Relaxed crystal structures

LiMn16O32 (Pm), relaxed in r2SCAN+U:
{"group": "Pm", "cell": {"a": 9.701, "b": 5.725, "c": 9.794, "beta": 90.62}, "sites": [["Li", "1a", 0.0001, 0, 0.0121], ["Mn", "1a", 0.1601, 0, 0.7218], ["Mn", "1a", 0.336, 0, 0.2427], ["Mn", "1a", 0.6429, 0, 0.9124], ["Mn", "1a", 0.8201, 0, 0.43], ["Mn", "1b", 0.1585, 0.5, 0.7244], ["Mn", "1b", 0.3358, 0.5, 0.2425], ["Mn", "1b", 0.6429, 0.5, 0.9171], ["Mn", "1b", 0.8199, 0.5, 0.4277], ["Mn", "2c", 0.1399, 0.2507, 0.4072], ["Mn", "2c", 0.3186, 0.2525, 0.9253], ["Mn", "2c", 0.6557, 0.2492, 0.2297], ["Mn", "2c", 0.8407, 0.2529, 0.7445], ["O", "1a", 0.1404, 0, 0.2766], ["O", "1a", 0.1574, 0, 0.5301], ["O", "1a", 0.1833, 0, 0.9185], ["O", "1a", 0.4452, 0, 0.9167], ["O", "1a", 0.5296, 0, 0.2403], ["O", "1a", 0.7866, 0, 0.2357], ["O", "1a", 0.8244, 0, 0.6201], ["O", "1a", 0.8437, 0, 0.8778], ["O", "1b", 0.1412, 0.5, 0.2785], ["O", "1b", 0.1561, 0.5, 0.5307], ["O", "1b", 0.1849, 0.5, 0.9174], ["O", "1b", 0.4359, 0.5, 0.9183], ["O", "1b", 0.5295, 0.5, 0.2375], ["O", "1b", 0.785, 0.5, 0.2353], ["O", "1b", 0.8237, 0.5, 0.6196], ["O", "1b", 0.8569, 0.5, 0.8666], ["O", "2c", 0.0351, 0.2475, 0.7291], ["O", "2c", 0.288, 0.2507, 0.7328], ["O", "2c", 0.3205, 0.2497, 0.1184], ["O", "2c", 0.3327, 0.25, 0.37], ["O", "2c", 0.6507, 0.2471, 0.7858], ["O", "2c", 0.6546, 0.2443, 0.0407], ["O", "2c", 0.6915, 0.2503, 0.4227], ["O", "2c", 0.9465, 0.2501, 0.4173]]}

Mn3Fe4(PO4)6 (P-1), relaxed in r2SCAN+U:
{"group": "P-1", "cell": {"a": 6.383, "b": 8.463, "c": 9.032, "alpha": 97.17, "beta": 108.28, "gamma": 104.14}, "sites": [["Mn", "1a", 0, 0, 0], ["Fe", "2i", 0.0971, 0.8136, 0.5677], ["Mn", "2i", 0.2626, 0.7809, 0.2433], ["Fe", "2i", 0.38, 0.4399, 0.1198], ["P", "2i", 0.113, 0.622, 0.8527], ["P", "2i", 0.2436, 0.1924, 0.7804], ["P", "2i", 0.3767, 0.1827, 0.3633], ["O", "2i", 0.0237, 0.2246, 0.6714], ["O", "2i", 0.1038, 0.6463, 0.6861], ["O", "2i", 0.1155, 0.5079, 0.1613], ["O", "2i", 0.1519, 0.7816, 0.9692], ["O", "2i", 0.2468, 1.0148, 0.7297], ["O", "2i", 0.2377, 0.2172, 0.9521], ["O", "2i", 0.2114, 0.1802, 0.454], ["O", "2i", 0.2709, 0.0284, 0.2235], ["O", "2i", 0.3118, 0.5421, 0.9151], ["O", "2i", 0.389, 0.8205, 0.5181], ["O", "2i", 0.4184, 0.3398, 0.2962], ["O", "2i", 0.4635, 0.3131, 0.7752]]}

Mn3Fe4(PO4)6 (P-1), relaxed in r2SCAN+U:
{"group": "P-1", "cell": {"a": 6.386, "b": 8.105, "c": 9.364, "alpha": 105.19, "beta": 108.22, "gamma": 101.96}, "sites": [["Mn", "1a", 0, 0, 0], ["Fe", "2i", 0.0451, 0.7221, 0.5325], ["Mn", "2i", 0.2871, 0.8134, 0.2898], ["Fe", "2i", 0.3803, 0.4529, 0.1123], ["P", "2i", 0.0957, 0.5935, 0.8331], ["P", "2i", 0.2255, 0.1532, 0.7659], ["P", "2i", 0.397, 0.2338, 0.3667], ["O", "2i", 0.0181, 0.1923, 0.6556], ["O", "2i", 0.0673, 0.5493, 0.6542], ["O", "2i", 0.1203, 0.5318, 0.161], ["O", "2i", 0.1231, 0.7856, 0.9171], ["O", "2i", 0.206, 0.9568, 0.7024], ["O", "2i", 0.2215, 0.2042, 0.9371], ["O", "2i", 0.2518, 0.2839, 0.4623], ["O", "2i", 0.271, 0.0435, 0.2384], ["O", "2i", 0.3103, 0.5384, 0.9153], ["O", "2i", 0.3685, 0.7611, 0.5127], ["O", "2i", 0.4448, 0.3657, 0.282], ["O", "2i", 0.4544, 0.2706, 0.7721]]}
